Relaxed structures: P6/mmm ScB2(11-20) on P6/mmm BaAg5(11-21)

6 cells of ScB2(11-20) on 2 of BaAg5(11-21), with [0001] along [1-100]; the film is strained by −0.9% and −4.7% in the plane and +0.8% along its normal. The learned potential PET-MAD placed the film on the substrate, for up to three pairs of terminations. DFT then relaxed up to 6 Å on each side of the interface, with the rest of the substrate held and the rest of the film rigid, and the same atoms of each slab alone.

The interface (50 Ag, 96 B, 10 Ba and 48 Sc atoms), relaxed in r2SCAN+rVV10:
204
Lattice="6.8911 7.369 0 -7.8801 7.369 0 0 0 38.4" pbc="T T F"
Ag 0.404 6.526 7.23
Ag -0.091 13.895 7.23
Ba 2.898 4.193 7.824
Ba 2.404 11.562 7.824
Ag 0.523 1.746 8.113
Ag -2.204 6.731 8.111
Ag 5.182 6.731 8.111
Ag 0.028 9.115 8.113
Ag -0.795 4.251 8.163
Ag -4.792 7.875 8.162
Ag 2.594 7.875 8.162
Ag -1.29 11.62 8.163
Ag -2.527 9.267 9.267
Ag 4.859 9.267 9.267
Ag -2.326 4.393 10.532
Ba 0.038 6.87 10.547
Ag -5.033 9.398 10.53
Ag 2.353 9.398 10.53
Ag -2.82 11.762 10.532
Ba -0.456 14.239 10.547
Ag 0.277 3.178 10.55
Ag -3.646 6.88 10.552
Ag 3.739 6.88 10.552
Ag -0.217 10.547 10.55
Ag 2.535 4.533 11.743
Ag 2.041 11.902 11.743
Ba -2.297 2.148 12.975
Ag 1.396 2.148 12.975
Ag 0 4.604 12.975
Ag -2.544 5.833 12.975
Ag 4.841 5.833 12.975
Ag -5.089 7.061 12.975
Ag 2.297 7.061 12.975
Ba -2.791 9.517 12.975
Ag 0.901 9.517 12.975
Ag -0.494 11.973 12.975
Ag -7.648 7.152 14.135
Ag -0.274 7.164 14.139
Ag -0.028 2.36 15.319
Ba -5.066 4.74 15.305
Ag 4.537 7.24 15.321
Ag -1.464 4.819 15.396
Ag -2.806 7.31 15.446
Ag 1.988 8.509 15.397
Ag -5.337 8.575 15.442
Ag -0.587 9.682 15.448
Ag -2.02 12.122 15.443
Ba 2.429 4.637 15.709
Ag -2.706 2.534 16.312
Ag -2.929 9.651 17.082
Ag -4.499 7.111 17.649
Ba -0.186 7.081 17.581
Ag -0.501 11.389 17.649
Ba -7.743 7.247 17.663
Ag -0.576 3.333 17.789
Ag 3.533 7.727 17.791
Ag -2.904 4.869 18.004
Ag 1.84 9.943 18.003
Ag -5.346 9.65 18.582
Ag -3.09 12.063 18.581
Sc -5.519 5.167 19.847
Sc -1.663 1.562 19.929
Sc 0.709 4.041 20.018
Sc 2.913 6.397 20.018
Sc -3.187 7.662 19.954
Sc -0.961 10.042 19.953
B -1.784 4.044 20.137
B -5.759 7.68 20.089
B 2.743 8.885 20.137
B -1.151 12.607 20.089
B 0.878 1.479 20.154
B 3.194 3.926 20.187
B -3.007 5.165 20.208
B 5.48 6.4 20.154
B 1.543 10.03 20.208
B -3.462 10.151 20.17
B 0.485 6.459 20.257
B -0.75 7.614 20.257
B 0.194 2.146 21.598
Sc -3.577 3.351 21.647
B -1.102 3.352 21.597
B 2.484 4.59 21.646
B -3.757 5.825 21.586
Sc -7.521 7.039 21.59
B -5.038 7.037 21.561
B 4.769 7.039 21.598
B 3.479 8.251 21.597
B -2.746 9.481 21.619
B 0.834 10.734 21.586
B -0.461 11.932 21.561
Sc -1.278 5.817 21.705
B 1.181 5.809 21.689
B -1.453 8.272 21.669
Sc 1.008 8.262 21.705
Sc -5.228 9.484 21.662
Sc -2.915 11.957 21.662
Sc -1.609 1.512 23.183
B 0.847 1.51 23.211
B -1.781 3.966 23.218
Sc 0.685 3.964 23.22
B 3.154 3.964 23.227
Sc -5.556 5.202 23.175
B -3.097 5.194 23.221
Sc 2.988 6.428 23.22
B 5.448 6.43 23.211
B -5.719 7.651 23.201
Sc -3.26 7.652 23.207
B 2.822 8.887 23.218
B -3.421 10.113 23.22
Sc -0.956 10.117 23.207
B 1.508 10.118 23.221
B -1.119 12.57 23.201
B 0.525 6.422 23.265
B -0.798 7.66 23.261
B 0.187 2.127 24.794
B -1.118 3.347 24.793
Sc -3.583 3.358 24.789
B 2.488 4.586 24.803
B -3.758 5.813 24.792
Sc -1.29 5.81 24.8
B 1.181 5.809 24.815
Sc -7.521 7.04 24.776
B -5.059 7.033 24.787
B 4.788 7.047 24.794
B -1.455 8.274 24.811
Sc 1.014 8.274 24.8
B 3.483 8.268 24.793
Sc -5.228 9.492 24.788
B -2.758 9.492 24.799
B 0.846 10.737 24.792
Sc -2.923 11.957 24.788
B -0.458 11.953 24.787
Sc -1.612 1.514 26.378
B 0.851 1.513 26.378
B -1.778 3.972 26.377
Sc 0.685 3.97 26.378
B 3.148 3.97 26.378
Sc -5.552 5.198 26.378
B -3.089 5.198 26.378
B 0.519 6.428 26.377
Sc 2.982 6.426 26.378
B 5.445 6.426 26.378
B -5.718 7.656 26.377
Sc -3.255 7.655 26.378
B -0.792 7.654 26.378
B 2.816 8.885 26.377
B -3.421 10.113 26.377
Sc -0.958 10.111 26.378
B 1.505 10.11 26.378
B -1.124 12.569 26.377
B 0.194 2.126 27.936
B -1.122 3.358 27.937
B 2.491 4.582 27.936
B -3.746 5.811 27.936
B 1.175 5.814 27.937
B -5.062 7.043 27.937
B 4.788 7.039 27.936
B -1.449 8.267 27.936
B 3.472 8.271 27.937
B -2.765 9.499 27.937
B 0.848 10.723 27.936
B -0.468 11.955 27.937
Sc -3.583 3.357 27.965
Sc -1.286 5.814 27.965
Sc -7.523 7.042 27.965
Sc 1.011 8.27 27.965
Sc -5.226 9.498 27.965
Sc -2.929 11.954 27.965
Sc -1.614 1.515 29.471
Sc 0.683 3.972 29.471
Sc -5.554 5.2 29.471
Sc 2.98 6.428 29.471
Sc -3.257 7.656 29.471
Sc -0.96 10.113 29.471
B 0.863 1.501 29.559
B -1.792 3.985 29.557
B 3.16 3.957 29.559
B -3.077 5.185 29.559
B 0.505 6.441 29.557
B 5.458 6.414 29.559
B -0.779 7.642 29.559
B -5.732 7.669 29.557
B 2.802 8.897 29.557
B -3.436 10.126 29.557
B 1.517 10.098 29.559
B -1.139 12.582 29.557
B 0.132 2.189 30.957
B -1.058 3.3 30.959
B 2.429 4.645 30.957
B 1.239 5.756 30.959
B -3.808 5.873 30.957
B -4.998 6.984 30.959
B 4.726 7.101 30.957
B 3.536 8.213 30.959
B -1.511 8.33 30.957
B -2.701 9.441 30.959
B 0.786 10.786 30.957
B -0.404 11.897 30.959
Sc -3.582 3.357 31.219
Sc -1.285 5.813 31.219
Sc -7.522 7.041 31.219
Sc 1.012 8.27 31.219
Sc -5.225 9.498 31.219
Sc -2.928 11.954 31.219

The strained slab of P6/mmm ScB2(11-20) alone (96 B and 48 Sc atoms), relaxed in r2SCAN+rVV10:
144
Lattice="6.8911 7.369 0 -7.8801 7.369 0 0 0 25.6" pbc="T T F"
Sc -1.609 1.512 7.101
Sc 0.688 3.969 7.101
Sc -5.549 5.197 7.101
Sc 2.985 6.425 7.101
Sc -3.252 7.654 7.101
Sc -0.955 10.11 7.101
B 0.913 1.456 7.394
B 3.21 3.913 7.394
B -1.833 4.025 7.394
B -3.027 5.141 7.394
B 5.507 6.369 7.394
B 0.464 6.481 7.394
B -0.73 7.597 7.394
B -5.774 7.71 7.394
B 2.761 8.938 7.394
B 1.567 10.054 7.394
B -3.476 10.166 7.394
B -1.179 12.622 7.394
B 0.18 2.142 8.806
B -1.1 3.339 8.806
B 2.477 4.599 8.806
B -3.76 5.827 8.806
B 1.197 5.796 8.806
B -5.04 7.024 8.806
B 4.774 7.055 8.806
B -1.463 8.283 8.806
B 3.494 8.252 8.806
B -2.743 9.48 8.806
B 0.834 10.74 8.806
B -0.446 11.936 8.806
Sc -3.579 3.355 8.877
Sc -1.282 5.811 8.877
Sc -7.519 7.04 8.877
Sc 1.015 8.268 8.877
Sc -5.222 9.496 8.877
Sc -2.925 11.952 8.877
Sc -1.609 1.513 10.389
B 0.851 1.515 10.432
B -1.772 3.967 10.432
Sc 0.688 3.969 10.389
B 3.148 3.971 10.432
Sc -5.549 5.197 10.389
B -3.089 5.199 10.432
B 0.526 6.423 10.432
Sc 2.985 6.425 10.389
B 5.445 6.427 10.432
B -5.712 7.652 10.432
Sc -3.252 7.654 10.389
B -0.792 7.656 10.432
B 2.822 8.88 10.432
B -3.415 10.108 10.432
Sc -0.955 10.11 10.389
B 1.505 10.112 10.432
B -1.118 12.564 10.432
B 0.19 2.133 12.004
B -1.111 3.349 12.004
Sc -3.579 3.355 11.993
B 2.487 4.589 12.004
B -3.75 5.817 12.004
Sc -1.282 5.811 11.993
B 1.186 5.806 12.004
Sc -7.519 7.04 11.992
B -5.051 7.034 12.004
B 4.784 7.045 12.004
B -1.453 8.274 12.004
Sc 1.015 8.268 11.992
B 3.483 8.262 12.004
Sc -5.222 9.496 11.993
B -2.754 9.49 12.004
B 0.844 10.73 12.004
B -0.457 11.947 12.004
Sc -2.925 11.952 11.993
Sc -1.609 1.512 13.585
B 0.855 1.512 13.586
B -1.775 3.97 13.585
Sc 0.688 3.969 13.585
B 3.151 3.968 13.586
Sc -5.549 5.197 13.585
B -3.086 5.196 13.586
B 0.522 6.427 13.585
Sc 2.985 6.425 13.585
B 5.449 6.424 13.586
B -5.715 7.655 13.585
Sc -3.252 7.653 13.585
B -0.789 7.653 13.586
B 2.819 8.883 13.585
B -3.418 10.111 13.585
Sc -0.955 10.109 13.585
B 1.508 10.109 13.586
B -1.121 12.568 13.585
B 0.197 2.125 15.144
B -1.119 3.357 15.145
B 2.494 4.581 15.144
B -3.743 5.809 15.144
B 1.178 5.813 15.145
B -5.059 7.041 15.145
B 4.791 7.037 15.144
B -1.446 8.265 15.144
B 3.475 8.269 15.145
B -2.762 9.497 15.145
B 0.851 10.722 15.144
B -0.465 11.954 15.145
Sc -3.579 3.356 15.173
Sc -1.282 5.812 15.173
Sc -7.519 7.04 15.173
Sc 1.015 8.268 15.173
Sc -5.222 9.496 15.173
Sc -2.925 11.953 15.173
Sc -1.611 1.514 16.678
Sc 0.686 3.97 16.678
Sc -5.551 5.198 16.678
Sc 2.983 6.426 16.678
Sc -3.254 7.655 16.678
Sc -0.957 10.111 16.678
B 0.867 1.499 16.767
B -1.789 3.983 16.764
B 3.164 3.956 16.767
B -3.073 5.184 16.767
B 0.508 6.44 16.764
B 5.461 6.412 16.767
B -0.776 7.64 16.767
B -5.729 7.668 16.764
B 2.805 8.896 16.764
B -3.432 10.124 16.764
B 1.521 10.097 16.767
B -1.135 12.581 16.764
B 0.135 2.187 18.165
B -1.055 3.298 18.166
B 2.432 4.644 18.165
B 1.242 5.755 18.166
B -3.805 5.872 18.165
B -4.995 6.983 18.166
B 4.729 7.1 18.165
B 3.539 8.211 18.166
B -1.508 8.328 18.165
B -2.698 9.439 18.166
B 0.789 10.784 18.165
B -0.401 11.896 18.166
Sc -3.579 3.355 18.427
Sc -1.281 5.812 18.427
Sc -7.518 7.04 18.427
Sc 1.016 8.268 18.427
Sc -5.221 9.496 18.427
Sc -2.924 11.953 18.427

The interface (50 Ag, 96 B, 10 Ba and 48 Sc atoms), relaxed in r2SCAN+rVV10:
204
Lattice="6.8911 7.369 0 -7.8801 7.369 0 0 0 38.4" pbc="T T F"
Ba -2.299 9.052 7.491
Ba 5.087 9.052 7.491
Ag 0.673 4.143 7.658
Ag -2.025 5.323 7.737
Ag -4.585 6.421 7.66
Ag 2.801 6.421 7.66
Ag -5.941 9.03 7.737
Ag 1.445 9.03 7.737
Ag 0.179 11.512 7.658
Ag -2.519 12.692 7.737
Ag 0.287 6.636 8.867
Ag -0.208 14.005 8.867
Ag 0.469 1.773 10.113
Ag -0.865 4.26 10.09
Ba 2.823 4.265 10.105
Ag -2.231 6.783 10.113
Ag 5.154 6.783 10.113
Ag -4.802 7.947 10.087
Ag 2.584 7.947 10.087
Ag -0.025 9.142 10.113
Ag -1.36 11.629 10.09
Ba 2.328 11.634 10.105
Ag -2.563 9.3 11.291
Ag 4.823 9.3 11.291
Ag 0.247 3.222 12.537
Ag -2.297 4.45 12.537
Ba -7.386 6.907 12.537
Ag -3.693 6.907 12.537
Ba 0 6.907 12.537
Ag 3.693 6.907 12.537
Ag -5.089 9.363 12.537
Ag 2.297 9.363 12.537
Ag -0.247 10.591 12.537
Ag -2.792 11.819 12.537
Ag -4.836 4.523 13.737
Ag 2.47 4.597 13.714
Ag -5.171 7.111 14.845
Ag -0.55 12.052 14.846
Ba -2.212 2.069 14.902
Ag -0.157 4.672 14.936
Ag 2.22 7.214 14.937
Ba -2.647 9.382 14.869
Ag 1.414 2.246 15.005
Ag 4.745 5.809 15.005
Ag -2.62 5.934 15.094
Ag 0.795 9.586 15.094
Ag -7.748 7.246 16.105
Ag -0.448 7.326 16.675
Ag -1.669 4.548 17.331
Ba 1.978 5.057 17.29
Ag 2.243 8.732 17.33
Ba -5.199 4.863 17.388
Ag -5.407 8.101 17.374
Ag -1.551 12.224 17.375
Ag 0.353 2.351 17.572
Ag 4.569 6.86 17.572
Ag -3.465 10.149 17.716
Ag -2.907 7.416 18.2
Ag -0.7 9.775 18.199
Ag -2.099 1.964 18.366
Sc -7.6 7.109 19.577
Sc -5.304 9.581 19.748
Sc -3.021 12.023 19.748
Sc -3.695 3.458 19.798
Sc -1.263 5.86 19.757
B -5.079 7.045 19.827
Sc 0.962 8.239 19.757
B -0.475 11.967 19.827
B 0.099 2.258 19.906
B -1.135 3.388 19.932
B -3.822 5.906 19.912
B 4.647 7.121 19.906
B 3.438 8.278 19.933
B -2.775 9.504 19.95
B 0.744 10.789 19.912
B 2.394 4.67 20.041
B 1.173 5.812 19.996
B -1.558 8.366 19.958
B 0.793 1.551 21.336
B 5.399 6.476 21.336
B -5.784 7.719 21.311
B -1.196 12.626 21.311
Sc -1.675 1.569 21.405
B -1.857 4.043 21.377
Sc 0.62 4.015 21.446
B 3.097 4.013 21.438
Sc -5.616 5.254 21.36
B -3.136 5.264 21.383
B 0.464 6.475 21.425
Sc 2.929 6.484 21.446
Sc -3.322 7.699 21.416
B -0.837 7.692 21.391
B 2.735 8.953 21.377
B 1.431 10.148 21.383
B -3.493 10.175 21.39
Sc -1.011 10.17 21.416
Sc -7.577 7.088 22.93
B 0.127 2.172 22.976
Sc -3.648 3.414 22.961
B -1.185 3.405 22.981
B 2.437 4.63 23.016
B -3.809 5.867 22.978
Sc -1.345 5.864 22.975
B 1.118 5.863 23.013
B -5.123 7.089 22.96
B 4.735 7.099 22.976
B -1.512 8.323 22.987
Sc 0.953 8.321 22.975
B 3.417 8.326 22.981
Sc -5.291 9.541 22.965
B -2.818 9.545 22.981
B 0.784 10.78 22.979
Sc -2.98 12.012 22.965
B -0.523 12.008 22.96
Sc -1.673 1.567 24.549
B 0.79 1.556 24.549
Sc -5.615 5.253 24.541
B 5.394 6.479 24.549
B -5.787 7.708 24.545
Sc -3.318 7.706 24.55
Sc -1.017 10.166 24.55
B -1.184 12.629 24.545
B -1.845 4.024 24.556
Sc 0.624 4.016 24.556
B 3.094 4.016 24.569
B -3.15 5.248 24.557
B 0.459 6.48 24.569
Sc 2.928 6.48 24.556
B -0.849 7.703 24.56
B 2.755 8.943 24.556
B -3.484 10.167 24.557
B 1.446 10.163 24.557
B 0.132 2.181 26.137
Sc -3.642 3.408 26.138
B -1.178 3.407 26.139
B 2.429 4.638 26.137
B -3.808 5.866 26.137
Sc -1.345 5.864 26.138
B 1.119 5.863 26.139
Sc -7.582 7.092 26.138
B -5.118 7.091 26.139
B 4.726 7.094 26.137
B -1.511 8.322 26.137
Sc 0.952 8.32 26.138
B 3.416 8.32 26.139
Sc -5.285 9.548 26.138
B -2.821 9.548 26.139
B 0.786 10.778 26.137
Sc -2.988 12.005 26.138
B -0.524 12.004 26.139
Sc -1.672 1.566 27.726
B 0.788 1.567 27.697
B -1.836 4.02 27.697
Sc 0.625 4.023 27.726
B 3.085 4.024 27.697
Sc -5.612 5.251 27.726
B -3.152 5.252 27.697
B 0.461 6.476 27.697
Sc 2.922 6.479 27.726
B 5.382 6.48 27.697
B -5.776 7.704 27.697
Sc -3.315 7.707 27.726
B -0.855 7.708 27.697
B 2.758 8.933 27.697
B -3.479 10.161 27.697
Sc -1.018 10.164 27.726
B 1.442 10.165 27.697
B -1.182 12.617 27.697
Sc -3.644 3.409 29.231
Sc -1.347 5.865 29.231
Sc -7.584 7.094 29.231
Sc 0.95 8.322 29.231
Sc -5.287 9.55 29.231
Sc -2.99 12.006 29.231
B 0.118 2.194 29.317
B -1.166 3.395 29.319
B 2.415 4.65 29.317
B -3.822 5.878 29.317
B 1.131 5.851 29.319
B -5.106 7.079 29.319
B 4.712 7.107 29.317
B -1.525 8.335 29.317
B 3.428 8.307 29.319
B -2.809 9.535 29.319
B 0.772 10.791 29.317
B -0.512 11.992 29.319
B 0.852 1.509 30.719
B 3.149 3.966 30.719
B -1.898 4.083 30.717
B -3.088 5.194 30.719
B 5.446 6.422 30.719
B 0.4 6.539 30.717
B -0.791 7.65 30.719
B -5.838 7.767 30.717
B 2.696 8.995 30.717
B 1.506 10.106 30.719
B -3.541 10.223 30.717
B -1.243 12.68 30.717
Sc -1.671 1.566 30.98
Sc 0.626 4.022 30.98
Sc -5.611 5.251 30.98
Sc 2.923 6.479 30.98
Sc -3.314 7.707 30.98
Sc -1.017 10.163 30.98
